Relaxed crystal structures

CaEr2Se4 (P2/m), relaxed in r2SCAN+rVV10:
{"group": "P2/m", "cell": {"a": 6.94, "b": 4.073, "c": 7.119, "beta": 107.92}, "sites": [["Ca", "1a", 0, 0, 0], ["Er", "1f", 0, 0.5, 0.5], ["Er", "1g", 0.5, 0, 0.5], ["Se", "2m", 0.2416, 0, 0.732], ["Se", "2n", 0.2596, 0.5, 0.2588]]}

CaPb3Se4 (Pm-3m), relaxed in r2SCAN+rVV10:
{"group": "Pm-3m", "cell": {"a": 6.098}, "sites": [["Ca", "1a", 0, 0, 0], ["Pb", "3c", 0, 0.5, 0.5], ["Se", "3d", 0.5, 0, 0], ["Se", "1b", 0.5, 0.5, 0.5]]}

CaSn3Se4 (Pm-3m), relaxed in r2SCAN+rVV10:
{"group": "Pm-3m", "cell": {"a": 5.98}, "sites": [["Ca", "1a", 0, 0, 0], ["Sn", "3c", 0, 0.5, 0.5], ["Se", "3d", 0.5, 0, 0], ["Se", "1b", 0.5, 0.5, 0.5]]}

K2CaSe2 (P-3m1), relaxed in r2SCAN+rVV10:
{"group": "P-3m1", "cell": {"a": 4.713, "c": 8.002}, "sites": [["Ca", "1a", 0, 0, 0], ["Se", "2d", "1/3", "2/3", 0.1907], ["K", "2d", "1/3", "2/3", 0.6317]]}

CaLa2Se4 (P4/mmm), relaxed in r2SCAN+rVV10:
{"group": "P4/mmm", "cell": {"a": 6.065, "c": 5.886}, "sites": [["Ca", "1a", 0, 0, 0], ["La", "2e", 0, 0.5, 0.5], ["Se", "2f", 0, 0.5, 0], ["Se", "1b", 0, 0, 0.5], ["Se", "1d", 0.5, 0.5, 0.5]]}

CaPb4Se5 (I4/m), relaxed in r2SCAN+rVV10:
{"group": "I4/m", "cell": {"a": 9.655, "c": 6.109}, "sites": [["Ca", "2a", 0, 0, 0], ["Pb", "8h", 0.2005, 0.3998, 0], ["Se", "2b", 0, 0, 0.5], ["Se", "8h", 0.2914, 0.0985, 0]]}
